Relaxed structures from a DFT study of these cases:
- the reaction N-H* + Hf(NMe2)4 → N-Hf(NMe2)3* + HNMe2 (Hf(NMe2)4 = tetrakis(dimethylamido)hafnium) at a full inhibitor layer of acetylacetone (enol) (bound by Hacac + NH2* → C5H7O2* + NH3; 3.4 per nm²), less one molecule per cell, on amorphous Si3N4 with 4.3 NH2 and 4.3 NH per nm²
- tetrakis(dimethylamido)hafnium adsorbed on a full inhibitor layer of acetylacetone (enol) (bound by Hacac + NH2* → C5H7O2* + NH3; 3.4 per nm²), less one molecule per cell, on amorphous Si3N4 with 4.3 NH2 and 4.3 NH per nm²
- the reaction [C5H7O2]* + Hf(NMe2)4 → NMe2* + [C5H7O2]Hf(NMe2)3 (Hf(NMe2)4 = tetrakis(dimethylamido)hafnium) at a full inhibitor layer of acetylacetone (enol) (bound by Hacac + NH2* → C5H7O2* + NH3; 3.4 per nm²), less one molecule per cell, on amorphous Si3N4 with 4.3 NH2 and 4.3 NH per nm²
- the reaction [C5H7O2]* + Hf(NMe2)4 → NMe2* + [C5H7O2]Hf(NMe2)3 (Hf(NMe2)4 = tetrakis(dimethylamido)hafnium) at a full inhibitor layer of acetylacetone (enol) (bound by Hacac + NH2* → C5H7O2* + NH3; 3.4 per nm²) on amorphous Si3N4 with 4.3 NH2 and 4.3 NH per nm²
- tetrakis(dimethylamido)hafnium adsorbed on a full inhibitor layer of acetylacetone (enol) (bound by Hacac + NH2* → C5H7O2* + NH3; 3.4 per nm²) on amorphous Si3N4 with 4.3 NH2 and 4.3 NH per nm²
- the reaction N-H* + Hf(NMe2)4 → N-Hf(NMe2)3* + HNMe2 (Hf(NMe2)4 = tetrakis(dimethylamido)hafnium) at a full inhibitor layer of acetylacetone (enol) (bound by Hacac + NH2* → C5H7O2* + NH3; 3.4 per nm²) on amorphous Si3N4 with 4.3 NH2 and 4.3 NH per nm²

They can include metastable forms and reference structures, such as a clean host or a free molecule. Learned potentials proposed many of the starting structures, and made any amorphous part.

A slab (C28H72HfN46O8Si31), relaxed in r2SCAN+rVV10 with the first 39 atoms held:
186
Lattice="10.7284 0 0 0.5929 10.8538 0 0 0 30" pbc="T T F"
H 2.188 4.547 6
H 5.754 2.33 6.18
H 10.494 4.261 6.169
H 3.997 7.335 6.398
H 6.981 8.052 6.418
H 3.483 2.948 6.589
H 6.258 10.457 6.727
H 5.228 4.859 6.786
Si 1.007 4.577 6.898
H 1.956 8.568 7.009
H 10.335 1.802 7.178
N 3.734 6.919 7.282
Si 5.192 1.868 7.478
N 3.711 2.662 7.536
N 8.811 6.255 7.483
H 2.967 10.382 7.474
N 5.474 0.144 7.553
H 8.732 0.884 7.606
H 11.187 8.916 7.608
N 0.959 6.191 7.706
Si 7.428 7.49 7.714
N 8.138 0.096 7.828
Si 4.791 5.75 7.882
Si 2.231 7.385 7.867
N 10.335 8.554 8.019
N 1.193 3.546 8.275
Si 10.277 6.88 8.401
N 3.258 10.443 8.433
Si 10.619 2.415 8.501
N 6.178 6.616 8.522
Si 6.697 0.455 8.707
N 6.376 2.136 8.839
Si 2.889 3.427 8.774
Si 9.291 9.658 8.783
Si 8.696 4.95 8.914
N 7.897 8.588 8.904
N 9.094 3.269 8.985
N 3.942 4.813 9.137
N 2.371 7.853 9.543
Si 2.265 0.798 9.615
N 0.545 1.135 9.552
Si 3.489 9.264 9.637
Si 7.495 3.025 9.839
N 9.794 5.967 9.783
N 7.276 4.738 9.897
N 3.067 2.275 10.008
N 4.987 8.64 10.021
Si 6.646 8.921 10.042
Si 6.427 6.2 10.215
N 7.115 10.531 10.347
N 9.66 10.516 10.313
Si 3.934 5.096 10.824
N 3.431 10.57 10.808
Si 10.54 0.261 10.893
Si 1.971 7.072 11.106
N 7.048 7.586 11.089
N 5.016 6.29 11.244
N 2.317 5.34 11.323
N 7.771 2.431 11.449
Si 10.03 5.753 11.443
Si 8.443 10.345 11.512
Si 3.666 2.45 11.623
N 4.657 3.791 11.602
Si 4.711 7.954 11.635
N 0.979 9.688 11.634
N 11.111 7.055 11.732
N 10.52 4.105 11.76
N 3.042 7.988 12.141
N 4.753 1.268 12.202
N 10.5 1.366 12.251
Si 9.428 2.77 12.273
Si 1.415 4.225 12.332
Si 4.396 10.7 12.263
Si 10.656 8.565 12.423
N 8.975 8.86 12.361
Si 6.451 1.718 12.532
H 5.099 4.062 12.469
N 8.734 6.031 12.526
Si 7.937 7.513 12.514
N 2.226 2.706 12.604
N 5.291 9.278 12.609
N 7.422 0.387 12.916
Si 2.16 9.347 12.866
Si 1.276 1.369 13.206
H 8.538 5.276 13.182
N 2.951 10.832 13.315
H 5.313 9.078 13.614
O 6.247 2.86 13.731
H 7.749 10.651 13.696
N 9.037 3.298 13.838
H 3.641 5.998 13.764
O 1.159 4.853 13.882
O 7.004 7.586 13.902
N 0.885 8.755 13.88
H 3.746 4.269 14.174
H 8.474 2.724 14.444
H 9.76 3.747 14.398
H 6.201 5.231 14.469
C 3.437 5.253 14.538
H 1.027 8.023 14.565
O 0.701 1.606 14.747
C 1.989 5.208 14.858
O 5.575 0.27 15.009
C 6.281 3.168 15.027
H 9.31 6.784 15.042
H 9.335 8.544 14.954
H 10.334 10.473 14.969
O 4.429 8.119 15.073
C 7.398 7.716 15.177
H 9.054 1.182 15.275
H 3.285 1.458 15.342
C 6.574 4.607 15.282
H 7.657 4.752 15.346
H 4.015 5.504 15.42
C 8.857 7.694 15.442
C 9.193 0.199 15.718
H 8.826 10.589 15.934
C 5.756 0.911 16.047
C 1.258 1.438 15.954
H 2.686 3.004 15.953
C 2.653 1.923 16.104
C 6.098 2.316 16.07
O 10.015 4.786 16.055
C 1.541 5.512 16.107
C 5.063 7.902 16.107
H 6.147 4.935 16.227
C 6.504 7.828 16.192
H 9.054 7.754 16.509
C 10.925 5.383 16.63
H 2.292 5.87 16.799
C 9.991 0.297 16.971
C 0.569 0.894 16.993
H 6.183 2.776 17.045
H 3.046 1.692 17.092
H 6.929 7.837 17.187
H 3.283 7.936 17.302
H 5.488 10.29 17.328
C 5.616 0.248 17.394
C 4.332 7.669 17.408
H 4.415 6.611 17.684
H 7.177 10.68 17.693
H 8.868 2.945 17.766
H 10.798 7.13 17.857
H 1.065 0.862 17.956
C 10.688 6.047 17.963
O 10.099 10.665 18.018
H 5.323 0.951 18.175
H 4.781 8.231 18.229
H 9.691 5.815 18.332
H 8.95 8.743 18.606
H 1.165 9.068 18.579
H 7.663 2.039 18.706
H 0.706 5.735 18.696
H 2.804 9.724 18.702
C 8.494 2.744 18.787
H 0.392 3.341 18.858
H 8.089 3.699 19.168
H 7.262 8.736 19.159
C 1.944 9.354 19.29
C 8.316 8.737 19.494
N 9.514 2.205 19.646
C 10.625 3.108 19.817
H 2.289 8.439 19.802
H 8.468 7.779 20.022
N 1.47 10.352 20.214
Hf 9.675 0.268 20.305
H 10.313 4.067 20.263
N 8.592 9.877 20.332
H 0.65 2.672 20.482
H 2.813 0.288 20.554
H 6.603 9.971 21.044
C 2.543 10.734 21.11
C 7.637 9.909 21.426
H 2.922 9.875 21.687
H 1.613 0.638 21.818
H 7.687 8.999 22.047
H 7.812 10.769 22.072
N 9.718 0.761 22.293
H 9.268 2.799 22.271
H 10.736 9.594 22.697
C 9.489 2.005 22.985
C 10.569 10.538 23.227
H 10.362 2.309 23.584
H 8.641 1.931 23.685
H 0.733 10.732 23.843
H 9.725 10.385 23.918

A slab (C28H72HfN46O8Si31), relaxed in r2SCAN+rVV10 with the first 39 atoms held:
186
Lattice="10.7284 0 0 0.5929 10.8538 0 0 0 30" pbc="T T F"
H 2.188 4.547 6
H 5.754 2.33 6.18
H 10.494 4.261 6.169
H 3.997 7.335 6.398
H 6.981 8.052 6.418
H 3.483 2.948 6.589
H 6.258 10.457 6.727
H 5.228 4.859 6.786
Si 1.007 4.577 6.898
H 1.956 8.568 7.009
H 10.335 1.802 7.178
N 3.734 6.919 7.282
Si 5.192 1.868 7.478
N 3.711 2.662 7.536
N 8.811 6.255 7.483
H 2.967 10.382 7.474
N 5.474 0.144 7.553
H 8.732 0.884 7.606
H 11.187 8.916 7.608
N 0.959 6.191 7.706
Si 7.428 7.49 7.714
N 8.138 0.096 7.828
Si 4.791 5.75 7.882
Si 2.231 7.385 7.867
N 10.335 8.554 8.019
N 1.193 3.546 8.275
Si 10.277 6.88 8.401
N 3.258 10.443 8.433
Si 10.619 2.415 8.501
N 6.178 6.616 8.522
Si 6.697 0.455 8.707
N 6.376 2.136 8.839
Si 2.889 3.427 8.774
Si 9.291 9.658 8.783
Si 8.696 4.95 8.914
N 7.897 8.588 8.904
N 9.094 3.269 8.985
N 3.942 4.813 9.137
N 2.371 7.853 9.543
N 0.546 1.134 9.55
Si 2.266 0.798 9.614
Si 3.489 9.264 9.638
Si 7.494 3.025 9.838
N 9.794 5.968 9.783
N 7.275 4.738 9.896
N 3.067 2.275 10.009
N 4.987 8.64 10.022
Si 6.646 8.92 10.042
Si 6.426 6.199 10.215
N 7.115 10.531 10.346
N 9.66 10.519 10.31
Si 3.933 5.096 10.825
N 3.434 10.571 10.807
Si 10.542 0.258 10.889
Si 1.97 7.073 11.108
N 7.048 7.585 11.089
N 5.015 6.29 11.245
N 2.317 5.341 11.325
N 7.773 2.43 11.447
Si 10.031 5.753 11.443
Si 8.443 10.347 11.51
Si 3.666 2.45 11.624
N 4.656 3.792 11.603
Si 4.71 7.953 11.637
N 0.982 9.685 11.626
N 11.111 7.055 11.735
N 10.521 4.105 11.758
N 3.042 7.989 12.143
N 4.755 1.269 12.202
N 10.503 1.363 12.246
Si 9.432 2.768 12.269
Si 1.415 4.226 12.335
Si 4.398 10.7 12.262
Si 10.657 8.568 12.423
N 8.976 8.862 12.353
Si 6.453 1.721 12.533
H 5.097 4.063 12.472
N 8.734 6.03 12.524
Si 7.94 7.514 12.511
N 2.225 2.707 12.606
N 5.292 9.277 12.611
N 7.421 0.387 12.915
Si 2.159 9.351 12.864
Si 1.275 1.369 13.204
H 8.534 5.279 13.184
N 2.952 10.834 13.312
H 5.318 9.076 13.616
O 6.244 2.857 13.733
H 7.743 10.651 13.693
N 9.038 3.274 13.838
H 3.644 5.97 13.801
O 1.153 4.853 13.885
O 7.018 7.591 13.904
N 0.881 8.773 13.878
H 3.735 4.236 14.19
H 8.53 2.642 14.435
H 9.754 3.738 14.396
H 6.183 5.233 14.474
C 3.43 5.218 14.564
H 1.015 8.059 14.583
O 0.694 1.599 14.748
H 9.609 0.012 14.843
C 1.98 5.179 14.875
H 9.347 8.583 14.946
O 5.59 0.265 15.024
C 6.287 3.169 15.027
H 9.35 6.822 15.019
O 4.456 8.085 15.074
C 7.422 7.72 15.177
H 3.289 1.397 15.329
C 6.581 4.608 15.275
H 7.665 4.755 15.307
C 8.885 7.721 15.43
H 4.006 5.453 15.452
H 8.749 1.296 15.679
C 9.104 0.267 15.772
C 1.262 1.376 15.942
H 8.836 10.479 15.946
H 2.697 2.933 15.974
O 9.986 4.786 16.042
C 5.781 0.911 16.058
C 2.66 1.848 16.1
C 6.108 2.319 16.073
C 1.527 5.461 16.128
C 5.09 7.863 16.107
H 6.181 4.935 16.233
C 6.532 7.815 16.194
H 9.089 7.776 16.497
C 10.904 5.35 16.637
H 2.279 5.791 16.832
C 9.999 0.216 16.963
C 0.585 0.79 16.967
H 6.201 2.781 17.048
H 3.053 1.592 17.082
H 6.958 7.825 17.189
H 3.303 7.825 17.289
H 5.642 10.221 17.343
C 5.676 0.253 17.41
C 4.361 7.6 17.401
H 4.486 6.548 17.683
H 7.268 10.799 17.747
H 8.865 3.012 17.838
H 1.105 0.711 17.915
H 10.778 7.078 17.889
C 10.667 5.993 17.981
O 10.143 10.528 17.997
H 5.289 0.934 18.17
H 4.781 8.184 18.224
H 9.67 5.758 18.346
H 1.214 8.952 18.534
H 8.931 8.636 18.649
H 0.685 5.671 18.709
H 2.842 9.631 18.659
H 7.7 2.065 18.793
H 0.471 3.258 18.771
C 8.555 2.744 18.864
H 7.229 8.75 19.142
C 1.988 9.246 19.246
H 8.201 3.676 19.339
C 8.27 8.715 19.514
N 9.618 2.125 19.611
C 10.766 2.986 19.75
H 2.348 8.333 19.753
H 8.354 7.781 20.098
N 1.503 10.232 20.175
Hf 9.724 0.19 20.274
H 0.823 2.493 20.333
H 10.517 3.927 20.268
N 8.581 9.883 20.297
H 2.832 0.204 20.515
H 6.582 10.159 20.933
C 2.576 10.62 21.07
C 7.595 10.032 21.352
H 2.979 9.758 21.626
H 1.637 0.502 21.796
H 7.224 0.047 21.973
H 7.554 9.148 22.01
H 9.408 2.728 22.242
N 9.778 0.673 22.263
H 10.729 9.492 22.667
C 9.584 1.923 22.956
C 10.579 10.439 23.198
H 8.721 1.881 23.64
H 10.458 2.191 23.572
H 0.736 10.604 23.831
H 9.718 10.308 23.872

A slab (C23H67HfN47O6Si31), relaxed in r2SCAN+rVV10 with the first 39 atoms held:
175
Lattice="10.7284 0 0 0.5929 10.8538 0 0 0 30" pbc="T T F"
H 2.188 4.547 6
H 5.754 2.33 6.18
H 10.494 4.261 6.169
H 3.997 7.335 6.398
H 6.981 8.052 6.418
H 3.483 2.948 6.589
H 6.258 10.457 6.727
H 5.228 4.859 6.786
Si 1.007 4.577 6.898
H 1.956 8.568 7.009
H 10.335 1.802 7.178
N 3.734 6.919 7.282
Si 5.192 1.868 7.478
N 3.711 2.662 7.536
N 8.811 6.255 7.483
H 2.967 10.382 7.474
N 5.474 0.144 7.553
H 8.732 0.884 7.606
H 11.187 8.916 7.608
N 0.959 6.191 7.706
Si 7.428 7.49 7.714
N 8.138 0.096 7.828
Si 4.791 5.75 7.882
Si 2.231 7.385 7.867
N 10.335 8.554 8.019
N 1.193 3.546 8.275
Si 10.277 6.88 8.401
N 3.258 10.443 8.433
Si 10.619 2.415 8.501
N 6.178 6.616 8.522
Si 6.697 0.455 8.707
N 6.376 2.136 8.839
Si 2.889 3.427 8.774
Si 9.291 9.658 8.783
Si 8.696 4.95 8.914
N 7.897 8.588 8.904
N 9.094 3.269 8.985
N 3.942 4.813 9.137
N 2.371 7.853 9.543
N 0.547 1.137 9.547
Si 2.266 0.796 9.614
Si 3.49 9.26 9.63
Si 7.498 3.026 9.844
N 9.783 5.976 9.791
N 7.274 4.739 9.893
N 3.067 2.271 10.01
N 4.984 8.624 10.005
Si 6.641 8.922 10.037
Si 6.427 6.197 10.217
N 7.104 10.533 10.336
N 9.648 10.541 10.299
Si 3.937 5.089 10.829
N 3.431 10.561 10.804
Si 10.53 0.27 10.877
Si 1.97 7.074 11.105
N 7.039 7.59 11.1
N 2.317 5.345 11.314
N 5.017 6.285 11.251
Si 10.018 5.767 11.449
N 7.791 2.456 11.462
Si 8.432 10.356 11.499
Si 3.662 2.45 11.63
N 4.646 3.788 11.608
Si 4.72 7.949 11.627
N 0.976 9.688 11.592
N 0.386 7.057 11.741
N 10.506 4.126 11.798
N 3.046 7.997 12.139
N 4.74 1.267 12.238
N 10.494 1.367 12.24
Si 9.428 2.776 12.293
Si 1.42 4.242 12.334
N 8.981 8.873 12.318
Si 4.385 10.707 12.257
Si 10.651 8.581 12.407
H 5.128 3.986 12.483
N 8.701 6.028 12.532
Si 7.951 7.535 12.517
Si 6.462 1.754 12.555
N 2.216 2.718 12.605
N 5.266 9.282 12.594
Si 2.146 9.367 12.83
N 7.388 0.37 12.894
Si 1.267 1.378 13.188
N 2.938 10.841 13.304
H 8.908 5.629 13.444
H 5.781 9.287 13.47
H 7.769 10.64 13.699
N 6.214 2.85 13.848
H 3.696 6.047 13.785
N 9.074 3.139 13.938
O 1.201 4.914 13.86
N 0.874 8.799 13.857
O 7.158 7.809 13.953
H 7.082 3.231 14.218
H 6.329 5.31 14.158
H 9.677 3.836 14.368
H 3.765 4.406 14.426
H 9.042 2.33 14.545
H 5.61 2.499 14.58
C 3.418 5.422 14.639
H 1.001 8.074 14.551
O 0.691 1.61 14.728
C 1.943 5.46 14.809
H 10.267 10.844 14.856
C 6.605 7.231 15.016
C 6.676 5.755 15.092
H 7.716 5.452 15.238
O 6.299 10.196 15.162
O 9.806 5.788 15.319
H 3.326 1.378 15.404
H 3.918 5.806 15.524
H 8.323 0.808 15.694
C 9.113 0.054 15.781
H 2.678 2.97 15.823
C 1.26 1.403 15.923
H 6.085 5.37 15.92
C 1.359 6.063 15.884
C 6.021 7.985 15.991
H 9.184 9.965 15.961
C 2.651 1.909 16.085
C 10.664 6.263 16.067
C 5.913 9.428 16.05
H 2.021 6.488 16.629
H 5.618 7.435 16.831
C 9.936 0.375 16.991
C 0.567 0.857 16.954
H 2.998 1.787 17.108
H 9.324 3.303 17.052
H 10.685 8.152 17.08
H 4.156 10.032 17.077
C 10.264 7.151 17.216
H 9.18 7.218 17.283
C 5.234 9.986 17.274
H 4.995 0.143 17.465
H 1.057 0.841 17.922
H 0.827 3.776 17.99
O 9.39 0.203 18.099
H 8.053 2.709 18.145
C 8.946 3.337 18.093
H 10.672 6.769 18.155
H 5.382 9.365 18.157
H 8.633 4.381 18.273
H 1.864 9.259 18.716
N 9.936 2.897 19.042
C 0.382 3.732 19.002
H 8.179 10.034 18.973
H 10.889 4.772 19.299
H 11.01 9.11 19.501
H 2.837 0.229 19.614
H 1.148 3.361 19.69
C 1.32 9.409 19.67
H 6.759 10.615 19.867
C 7.793 10.244 19.97
N 1.393 10.772 20.135
Hf 9.87 1.167 20.178
H 1.756 8.706 20.397
C 2.153 0.284 20.482
H 7.726 9.294 20.526
N 8.024 0.356 20.665
H 2.188 1.304 20.873
H 3.169 10.472 21.251
H 9.799 4.053 21.456
H 6.387 1.043 21.822
N 10.381 2.098 21.937
C 7.408 0.651 21.951
C 10.174 3.481 22.306
H 7.987 1.39 22.504
H 7.915 10.601 22.575
H 0.377 3.954 22.658
H 0.298 0.293 22.797
C 0.143 1.339 23.071
H 9.445 3.578 23.127
H 1.1 1.736 23.444
H 10.165 1.366 23.915

A slab (C23H67HfN47O6Si31), relaxed in r2SCAN+rVV10 with the first 39 atoms held:
175
Lattice="10.7284 0 0 0.5929 10.8538 0 0 0 30" pbc="T T F"
H 2.188 4.547 6
H 5.754 2.33 6.18
H 10.494 4.261 6.169
H 3.997 7.335 6.398
H 6.981 8.052 6.418
H 3.483 2.948 6.589
H 6.258 10.457 6.727
H 5.228 4.859 6.786
Si 1.007 4.577 6.898
H 1.956 8.568 7.009
H 10.335 1.802 7.178
N 3.734 6.919 7.282
Si 5.192 1.868 7.478
N 3.711 2.662 7.536
N 8.811 6.255 7.483
H 2.967 10.382 7.474
N 5.474 0.144 7.553
H 8.732 0.884 7.606
H 11.187 8.916 7.608
N 0.959 6.191 7.706
Si 7.428 7.49 7.714
N 8.138 0.096 7.828
Si 4.791 5.75 7.882
Si 2.231 7.385 7.867
N 10.335 8.554 8.019
N 1.193 3.546 8.275
Si 10.277 6.88 8.401
N 3.258 10.443 8.433
Si 10.619 2.415 8.501
N 6.178 6.616 8.522
Si 6.697 0.455 8.707
N 6.376 2.136 8.839
Si 2.889 3.427 8.774
Si 9.291 9.658 8.783
Si 8.696 4.95 8.914
N 7.897 8.588 8.904
N 9.094 3.269 8.985
N 3.942 4.813 9.137
N 2.371 7.853 9.543
N 0.546 1.137 9.546
Si 2.265 0.796 9.615
Si 3.49 9.26 9.631
Si 7.499 3.026 9.844
N 9.781 5.975 9.789
N 7.274 4.739 9.892
N 3.06 2.273 10.015
N 4.985 8.625 10
Si 6.641 8.925 10.036
Si 6.429 6.198 10.218
N 7.105 10.535 10.335
N 9.648 10.54 10.3
Si 3.939 5.085 10.829
N 3.429 10.56 10.807
Si 10.528 0.273 10.878
Si 1.975 7.069 11.1
N 7.032 7.597 11.106
N 5.019 6.281 11.249
N 2.318 5.341 11.313
Si 10.018 5.767 11.447
N 7.791 2.457 11.462
Si 8.433 10.358 11.5
Si 3.654 2.448 11.639
N 4.639 3.785 11.614
Si 4.729 7.947 11.622
N 0.976 9.695 11.599
N 0.388 7.055 11.729
N 10.51 4.129 11.796
N 3.053 7.993 12.129
N 4.736 1.267 12.241
N 10.489 1.37 12.24
Si 9.429 2.78 12.291
Si 1.421 4.241 12.336
N 8.987 8.875 12.319
Si 4.382 10.708 12.262
Si 10.656 8.575 12.399
H 5.122 3.981 12.49
N 8.698 6.033 12.524
Si 7.952 7.542 12.522
Si 6.457 1.758 12.554
N 2.208 2.713 12.622
N 5.262 9.282 12.594
Si 2.155 9.359 12.823
N 7.378 0.37 12.894
Si 1.256 1.369 13.203
N 2.935 10.837 13.311
H 8.868 5.597 13.426
H 5.79 9.288 13.46
H 7.743 10.64 13.694
N 6.213 2.866 13.837
H 3.717 6.033 13.76
N 0.898 8.752 13.844
N 9.08 3.2 13.923
O 1.209 4.926 13.861
O 7.163 7.828 13.958
H 7.074 3.281 14.183
H 6.346 5.329 14.201
H 9.71 3.878 14.342
H 3.77 4.398 14.422
H 1.041 7.992 14.497
H 8.964 2.436 14.574
H 5.649 2.505 14.597
C 3.436 5.42 14.623
O 0.622 1.552 14.725
C 1.962 5.474 14.8
H 8.873 0.627 14.975
C 6.609 7.264 15.03
C 6.695 5.791 15.127
O 6.286 10.232 15.148
H 10.569 10.152 15.107
H 7.74 5.499 15.274
O 9.836 5.838 15.311
H 3.946 5.809 15.501
H 3.145 1.639 15.591
C 9.805 10.704 15.66
H 2.404 3.213 15.901
C 1.389 6.083 15.879
H 8.957 10.061 15.894
C 1.061 1.572 15.986
H 6.116 5.409 15.964
C 6.004 8.025 15.987
C 5.86 9.466 16.022
C 10.695 6.281 16.077
C 2.407 2.164 16.208
H 7.746 2.727 16.381
H 2.061 6.501 16.619
H 5.598 7.478 16.828
C 9.75 0.42 16.925
H 4.054 10.193 16.856
C 0.274 1.133 17.005
H 10.774 8.091 17.235
C 5.087 10.033 17.186
H 6.791 1.554 17.302
H 2.702 2.101 17.254
C 7.183 2.575 17.321
H 6.322 3.27 17.278
C 10.294 7.109 17.27
H 9.213 7.233 17.295
H 4.908 0.147 17.47
H 9.262 4.229 17.549
O 9.105 0.201 17.971
H 0.615 1.316 18.018
H 5.069 9.372 18.05
H 10.627 6.627 18.194
C 8.623 4.1 18.44
H 7.876 4.914 18.414
N 8.01 2.795 18.474
H 7.196 8.871 19.011
H 8.94 9.153 19.017
H 9.241 4.26 19.329
C 8.042 9.223 19.629
H 1.46 0.058 19.791
H 11.252 10.017 19.813
Hf 8.513 1.347 19.871
N 7.838 10.572 20.106
C 1.103 10.78 20.342
H 5.755 10.308 20.397
N 10.494 1.159 20.452
H 6.776 3.968 20.514
H 8.138 8.507 20.461
H 1.454 2.435 20.576
C 6.658 10.619 20.95
C 0.539 2.17 21.135
H 5.897 0.774 21.327
H 10.678 3.079 21.27
H 1.371 10.371 21.329
N 7.904 2.489 21.467
C 7.043 3.646 21.521
H 6.744 9.941 21.815
H 7.524 4.491 22.04
H 0.867 1.834 22.131
H 6.11 3.435 22.069
H 8.891 1.163 22.768
C 8.247 2.046 22.804
H 7.35 1.783 23.387
H 8.781 2.826 23.37

A slab (C23H67HfN47O6Si31), relaxed in r2SCAN+rVV10 with the first 39 atoms held:
175
Lattice="10.7284 0 0 0.5929 10.8538 0 0 0 30" pbc="T T F"
H 2.188 4.547 6
H 5.754 2.33 6.18
H 10.494 4.261 6.169
H 3.997 7.335 6.398
H 6.981 8.052 6.418
H 3.483 2.948 6.589
H 6.258 10.457 6.727
H 5.228 4.859 6.786
Si 1.007 4.577 6.898
H 1.956 8.568 7.009
H 10.335 1.802 7.178
N 3.734 6.919 7.282
Si 5.192 1.868 7.478
N 3.711 2.662 7.536
N 8.811 6.255 7.483
H 2.967 10.382 7.474
N 5.474 0.144 7.553
H 8.732 0.884 7.606
H 11.187 8.916 7.608
N 0.959 6.191 7.706
Si 7.428 7.49 7.714
N 8.138 0.096 7.828
Si 4.791 5.75 7.882
Si 2.231 7.385 7.867
N 10.335 8.554 8.019
N 1.193 3.546 8.275
Si 10.277 6.88 8.401
N 3.258 10.443 8.433
Si 10.619 2.415 8.501
N 6.178 6.616 8.522
Si 6.697 0.455 8.707
N 6.376 2.136 8.839
Si 2.889 3.427 8.774
Si 9.291 9.658 8.783
Si 8.696 4.95 8.914
N 7.897 8.588 8.904
N 9.094 3.269 8.985
N 3.942 4.813 9.137
N 2.371 7.853 9.543
N 0.545 1.135 9.547
Si 2.264 0.796 9.613
Si 3.49 9.26 9.631
Si 7.499 3.027 9.842
N 9.783 5.974 9.792
N 7.273 4.74 9.89
N 3.067 2.27 10.008
N 4.985 8.627 10.008
Si 6.642 8.921 10.038
Si 6.427 6.199 10.218
N 7.105 10.533 10.336
N 9.649 10.53 10.303
Si 3.937 5.091 10.827
N 3.428 10.562 10.804
Si 10.53 0.266 10.88
Si 1.968 7.075 11.105
N 7.043 7.59 11.099
N 2.316 5.346 11.309
N 5.017 6.287 11.25
N 7.795 2.463 11.459
Si 10.017 5.767 11.453
Si 8.431 10.351 11.502
Si 3.664 2.45 11.627
N 4.646 3.789 11.605
Si 4.718 7.95 11.63
N 0.971 9.689 11.608
N 11.111 7.058 11.741
N 10.508 4.129 11.808
N 3.045 7.995 12.14
N 4.741 1.269 12.237
N 10.496 1.368 12.239
Si 9.43 2.775 12.293
Si 1.426 4.242 12.334
N 8.974 8.871 12.339
Si 4.385 10.707 12.256
Si 10.647 8.576 12.419
Si 6.464 1.763 12.549
H 5.13 3.988 12.479
N 8.7 6.029 12.537
Si 7.938 7.531 12.528
N 2.217 2.716 12.602
N 5.268 9.284 12.594
Si 2.146 9.361 12.839
N 7.394 0.381 12.888
Si 1.27 1.377 13.184
N 2.938 10.839 13.305
H 8.857 5.574 13.431
H 5.738 9.282 13.497
H 3.736 5.978 13.734
H 7.753 10.652 13.686
N 6.217 2.872 13.834
N 9.073 3.141 13.937
O 1.235 4.913 13.862
O 7.09 7.764 13.936
N 0.88 8.78 13.866
H 7.084 3.266 14.193
H 9.703 3.805 14.381
H 3.808 4.359 14.426
H 6.298 5.336 14.408
H 8.98 2.335 14.541
H 5.63 2.518 14.579
C 3.472 5.383 14.614
H 1.01 8.046 14.55
H 9.633 0.135 14.687
O 0.691 1.609 14.725
C 2 5.426 14.811
C 6.753 7.279 15.131
O 6.376 10.228 15.089
H 7.802 5.453 15.333
C 6.767 5.804 15.276
H 3.285 1.419 15.427
O 9.879 5.708 15.381
H 3.992 5.788 15.478
H 9.314 9.769 15.598
C 9.707 10.789 15.615
H 8.242 0.592 15.709
C 1.222 1.338 15.922
C 1.437 5.988 15.919
H 2.6 2.944 16.012
C 10.743 6.14 16.148
C 6.36 9.561 16.131
C 2.596 1.86 16.157
H 6.255 5.491 16.185
C 6.418 8.112 16.157
H 2.111 6.388 16.665
C 9.939 0.104 16.85
C 0.52 0.695 16.893
H 8.644 2.883 16.914
H 6.211 7.632 17.105
H 2.94 1.631 17.163
H 10.581 7.982 17.223
H 5.372 0.436 17.315
C 10.347 6.922 17.373
C 6.29 10.261 17.459
H 9.278 6.823 17.55
H 0.989 0.629 17.87
H 7.528 1.944 17.935
C 8.269 2.75 17.948
H 10.78 3.647 17.886
H 7.287 10.271 17.917
O 10.02 10.543 17.916
H 7.742 3.686 18.204
H 5.628 9.751 18.161
H 10.906 6.597 18.252
H 2.275 9.369 18.807
N 9.331 2.454 18.872
C 10.319 3.504 18.882
H 9.053 8.751 19.12
H 9.887 4.476 19.177
H 0.693 8.894 19.447
H 0.393 3.278 19.592
H 7.395 8.722 19.735
C 1.621 9.413 19.701
H 2.719 0.658 19.765
Hf 9.597 0.739 20.003
C 8.439 8.965 19.995
N 1.355 10.767 20.122
N 8.578 10.346 20.399
H 2.12 8.831 20.491
C 1.966 0.57 20.571
H 8.726 8.265 20.798
H 1.744 1.574 20.938
H 6.589 10.529 21.095
H 8.765 3.543 21.217
H 2.454 0.016 21.389
C 7.626 10.66 21.447
H 7.148 0.838 21.781
N 9.713 1.764 21.781
C 9.175 3.065 22.107
H 7.748 10.008 22.327
H 9.944 3.73 22.534
H 10.65 0.139 22.73
H 8.37 2.996 22.857
C 10.233 1.119 22.971
H 0.302 1.717 23.442
H 9.45 0.976 23.732
